Relaxed structures from a DFT study of NH adsorbed on Mo(321)

They can include metastable forms and reference structures, such as a clean host or a free molecule. Learned potentials proposed many of the starting structures, and made any amorphous part.

A slab (HMo66N), relaxed in rev-vdW-DF2 with the first 30 atoms held:
68
Lattice="9.9571 0 0 -1.9914 11.1768 0 0 0 25" pbc="T T F"
Mo 0 0 6
Mo 7.966 1.863 6
Mo 5.974 3.726 6
Mo 3.983 5.588 6
Mo 1.991 7.451 6
Mo 0 9.314 6
Mo 2.987 0.532 6.841
Mo 0.996 2.395 6.841
Mo 8.961 4.258 6.841
Mo 6.97 6.121 6.841
Mo 4.978 7.983 6.841
Mo 2.987 9.846 6.841
Mo 5.974 1.065 7.683
Mo 3.983 2.927 7.683
Mo 1.991 4.79 7.683
Mo 0 6.653 7.683
Mo 7.966 8.516 7.683
Mo 5.974 10.379 7.683
Mo 8.961 1.597 8.525
Mo 6.97 3.46 8.525
Mo 4.978 5.322 8.525
Mo 2.987 7.185 8.525
Mo 0.996 9.048 8.525
Mo -0.996 10.911 8.525
Mo 3.983 0.266 9.366
Mo 1.991 2.129 9.366
Mo 0 3.992 9.366
Mo 7.966 5.854 9.366
Mo 5.974 7.717 9.366
Mo 3.983 9.58 9.366
Mo 6.99 0.785 10.223
Mo 5.002 2.643 10.225
Mo 3.009 4.514 10.209
Mo 1.016 6.381 10.214
Mo -0.975 8.244 10.215
Mo 6.99 10.104 10.217
Mo 0.035 1.302 11.073
Mo 8.003 3.165 11.067
Mo 6.014 5.027 11.068
Mo 4.026 6.898 11.06
Mo 2.022 8.76 11.073
Mo 0.036 10.611 11.062
Mo 2.995 1.84 11.904
Mo 1.033 3.71 11.898
Mo -0.962 5.564 11.897
Mo 7.018 7.429 11.91
Mo 5.029 9.292 11.899
Mo 3.012 11.15 11.93
Mo 8.012 0.512 12.777
Mo 5.989 2.359 12.79
Mo 4.023 4.259 12.754
Mo 2.013 6.097 12.762
Mo 0.041 7.983 12.781
Mo 8.011 9.836 12.769
Mo 0.981 1.09 13.472
Mo 8.922 2.963 13.484
Mo 6.936 4.796 13.48
Mo 4.965 6.661 13.484
Mo 2.994 8.453 13.465
Mo 0.971 10.385 13.562
Mo 1.984 3.469 14.228
Mo -0.035 5.302 14.213
Mo 7.967 7.152 14.217
Mo 5.939 9.047 14.225
Mo 3.943 10.787 14.246
Mo 3.886 1.703 14.261
N 2.15 11.095 15.253
H 1.893 10.779 16.196

A slab (HMo66N), relaxed in rev-vdW-DF2 with the first 30 atoms held:
68
Lattice="9.9571 0 0 -1.9914 11.1768 0 0 0 25" pbc="T T F"
Mo 0 0 6
Mo 7.966 1.863 6
Mo 5.974 3.726 6
Mo 3.983 5.588 6
Mo 1.991 7.451 6
Mo 0 9.314 6
Mo 2.987 0.532 6.841
Mo 0.996 2.395 6.841
Mo 8.961 4.258 6.841
Mo 6.97 6.121 6.841
Mo 4.978 7.983 6.841
Mo 2.987 9.846 6.841
Mo 5.974 1.065 7.683
Mo 3.983 2.927 7.683
Mo 1.991 4.79 7.683
Mo 0 6.653 7.683
Mo 7.966 8.516 7.683
Mo 5.974 10.379 7.683
Mo 8.961 1.597 8.525
Mo 6.97 3.46 8.525
Mo 4.978 5.322 8.525
Mo 2.987 7.185 8.525
Mo 0.996 9.048 8.525
Mo -0.996 10.911 8.525
Mo 3.983 0.266 9.366
Mo 1.991 2.129 9.366
Mo 0 3.992 9.366
Mo 7.966 5.854 9.366
Mo 5.974 7.717 9.366
Mo 3.983 9.58 9.366
Mo 6.975 0.801 10.219
Mo 5.007 2.648 10.224
Mo 3.011 4.522 10.22
Mo 1.02 6.38 10.216
Mo -0.972 8.245 10.214
Mo 6.992 10.104 10.208
Mo 0.042 1.301 11.053
Mo 8.004 3.162 11.068
Mo 6.01 5.016 11.072
Mo 4.021 6.89 11.067
Mo 2.038 8.757 11.074
Mo 0.047 10.622 11.073
Mo 3.005 1.871 11.887
Mo 1.019 3.708 11.905
Mo -0.963 5.576 11.894
Mo 7.006 7.43 11.901
Mo 5.014 9.284 11.895
Mo 3.018 11.17 11.933
Mo 8.035 0.49 12.731
Mo 4.002 4.234 12.775
Mo 2.007 6.125 12.771
Mo 0.025 7.971 12.769
Mo 7.998 9.823 12.768
Mo 6.015 2.395 12.882
Mo 0.945 1.076 13.48
Mo 8.948 2.951 13.466
Mo 6.961 4.813 13.473
Mo 4.949 6.679 13.477
Mo 2.978 8.509 13.492
Mo 0.983 10.411 13.477
Mo 1.942 3.432 14.246
Mo -0.037 5.31 14.216
Mo 7.952 7.15 14.216
Mo 5.944 9.035 14.231
Mo 4.051 10.902 14.223
Mo 3.784 1.653 14.287
N 5.702 1.614 14.945
H 6.181 2.105 15.707

A slab (HMo66N), relaxed in rev-vdW-DF2 with the first 30 atoms held:
68
Lattice="9.9571 0 0 -1.9914 11.1768 0 0 0 25" pbc="T T F"
Mo 0 0 6
Mo 7.966 1.863 6
Mo 5.974 3.726 6
Mo 3.983 5.588 6
Mo 1.991 7.451 6
Mo 0 9.314 6
Mo 2.987 0.532 6.841
Mo 0.996 2.395 6.841
Mo 8.961 4.258 6.841
Mo 6.97 6.121 6.841
Mo 4.978 7.983 6.841
Mo 2.987 9.846 6.841
Mo 5.974 1.065 7.683
Mo 3.983 2.927 7.683
Mo 1.991 4.79 7.683
Mo 0 6.653 7.683
Mo 7.966 8.516 7.683
Mo 5.974 10.379 7.683
Mo 8.961 1.597 8.525
Mo 6.97 3.46 8.525
Mo 4.978 5.322 8.525
Mo 2.987 7.185 8.525
Mo 0.996 9.048 8.525
Mo -0.996 10.911 8.525
Mo 3.983 0.266 9.366
Mo 1.991 2.129 9.366
Mo 0 3.992 9.366
Mo 7.966 5.854 9.366
Mo 5.974 7.717 9.366
Mo 3.983 9.58 9.366
Mo 6.994 0.787 10.206
Mo 4.995 2.663 10.233
Mo 3.006 4.516 10.207
Mo 1.014 6.372 10.218
Mo -0.977 8.24 10.214
Mo 6.99 10.101 10.216
Mo 0.04 1.298 11.062
Mo 8.009 3.181 11.069
Mo 6.009 5.024 11.082
Mo 4.013 6.892 11.071
Mo 2.021 8.752 11.066
Mo 0.038 10.614 11.073
Mo 3.028 1.855 11.911
Mo 1.035 3.71 11.911
Mo -0.949 5.588 11.893
Mo 7.005 7.419 11.908
Mo 5.013 9.3 11.901
Mo 3.012 11.145 11.909
Mo 6.083 2.319 12.748
Mo 8.004 0.517 12.778
Mo 3.984 4.282 12.831
Mo 2.025 6.098 12.784
Mo 0.027 7.986 12.784
Mo 7.985 9.82 12.77
Mo 0.989 1.058 13.483
Mo 8.965 2.954 13.462
Mo 6.876 4.789 13.536
Mo 4.921 6.77 13.493
Mo 2.943 8.538 13.491
Mo 0.944 10.383 13.497
Mo 4.005 1.663 14.194
Mo -0.065 5.294 14.222
Mo 7.92 7.125 14.22
Mo 5.955 9.046 14.232
Mo 3.936 10.865 14.219
Mo 1.866 3.443 14.252
N 5.322 3.498 14.35
H 5.412 3.601 15.372

A slab (HMo66N), relaxed in rev-vdW-DF2 with the first 30 atoms held:
68
Lattice="9.9571 0 0 -1.9914 11.1768 0 0 0 25" pbc="T T F"
Mo 0 0 6
Mo 7.966 1.863 6
Mo 5.974 3.726 6
Mo 3.983 5.588 6
Mo 1.991 7.451 6
Mo 0 9.314 6
Mo 2.987 0.532 6.841
Mo 0.996 2.395 6.841
Mo 8.961 4.258 6.841
Mo 6.97 6.121 6.841
Mo 4.978 7.983 6.841
Mo 2.987 9.846 6.841
Mo 5.974 1.065 7.683
Mo 3.983 2.927 7.683
Mo 1.991 4.79 7.683
Mo 0 6.653 7.683
Mo 7.966 8.516 7.683
Mo 5.974 10.379 7.683
Mo 8.961 1.597 8.525
Mo 6.97 3.46 8.525
Mo 4.978 5.322 8.525
Mo 2.987 7.185 8.525
Mo 0.996 9.048 8.525
Mo -0.996 10.911 8.525
Mo 3.983 0.266 9.366
Mo 1.991 2.129 9.366
Mo 0 3.992 9.366
Mo 7.966 5.854 9.366
Mo 5.974 7.717 9.366
Mo 3.983 9.58 9.366
Mo 6.985 0.79 10.218
Mo 4.998 2.656 10.22
Mo 3.008 4.529 10.213
Mo 1.018 6.382 10.217
Mo -0.973 8.247 10.218
Mo 6.994 10.11 10.22
Mo 0.031 1.304 11.063
Mo 8.005 3.167 11.067
Mo 6.011 5.029 11.07
Mo 4.019 6.893 11.07
Mo 2.033 8.758 11.07
Mo 0.042 10.62 11.075
Mo 4.996 0 11.928
Mo 2.99 1.874 11.858
Mo 1.031 3.713 11.902
Mo -0.962 5.57 11.901
Mo 7.002 7.437 11.909
Mo 5.011 9.301 11.9
Mo 7.993 0.514 12.782
Mo 5.987 2.375 12.753
Mo 4.003 4.214 12.777
Mo 2.006 6.102 12.774
Mo 0.017 7.971 12.767
Mo 7.985 9.838 12.774
Mo 1.006 1.104 13.472
Mo 8.936 2.964 13.476
Mo 6.936 4.803 13.469
Mo 4.945 6.678 13.479
Mo 2.962 8.519 13.476
Mo 0.983 10.412 13.456
Mo 2.014 3.407 14.244
Mo -0.036 5.302 14.214
Mo 7.948 7.151 14.21
Mo 5.93 9.039 14.235
Mo 3.948 1.614 14.349
Mo 3.983 10.863 14.326
N 5.135 0.816 15.714
H 5.294 1.035 16.704
